Relaxed point defects in Mo4Ti12N15 (P4/mmm)

Each is one defect in a periodic cell, named by the atoms that it adds and removes. Nearby atoms may have rearranged, and its site needn't be the most stable one. Unless it was free, the lattice is the bulk crystal's, which may come from another functional.

One N vacancy (Mo8N29Ti24), relaxed in r2SCAN:
61
Lattice="-5.9934 -5.9934 0 0 5.9934 8.4651 0 23.9735 16.9302" pbc="T T T"
Mo -4.582 -4.582 0
Mo -1.411 -1.411 0
N -4.496 -1.497 2.14
N -1.493 1.493 2.162
Ti -4.489 -1.505 4.208
N -2.997 0 4.233
N -2.997 2.997 4.236
N 0 2.997 4.233
N 0 5.993 4.233
Ti -4.489 1.505 4.257
Ti -1.505 4.489 4.257
N -4.496 1.497 6.325
Ti -2.997 2.997 6.331
N -1.497 4.496 6.325
Ti -2.997 5.995 6.405
Ti 0 5.993 6.407
Ti -0.002 8.99 6.405
N -5.99 2.997 8.465
Mo -4.582 4.582 8.465
N -2.997 5.99 8.465
Mo -4.602 7.385 8.465
Mo -1.392 7.385 8.465
N -2.997 8.99 8.465
Mo -1.392 10.595 8.465
Ti -2.997 5.995 10.525
Ti -2.997 8.99 10.538
Ti -0.002 8.99 10.525
Ti 0 11.987 10.523
N -4.5 7.487 10.627
N -4.5 10.493 10.627
N -1.493 10.493 10.627
N -1.497 13.484 10.605
Ti -4.489 10.482 12.722
N -2.997 11.987 12.698
Ti -1.505 13.491 12.673
N 0 14.983 12.698
N 0 17.98 12.698
N -4.496 10.49 14.79
N -4.5 13.48 14.768
N -1.493 13.48 14.768
N -1.493 16.487 14.768
Ti -5.992 14.983 14.87
Ti -2.997 14.983 14.858
Ti -2.997 17.978 14.87
Ti 0 17.98 14.872
Mo -4.602 16.589 16.93
N -2.997 17.984 16.93
Mo -1.411 19.391 16.93
N -0.004 20.977 16.93
Ti -5.992 14.983 18.99
Ti -2.997 17.978 18.99
Ti 0 23.973 18.988
N -4.496 19.477 19.07
Ti -2.997 20.977 19.064
N -1.497 22.477 19.07
Ti -4.489 19.485 21.138
Ti -1.505 22.469 21.138
N -2.997 20.977 21.159
Ti -1.505 25.478 21.187
N -4.5 22.48 23.234
N -1.497 25.47 23.256
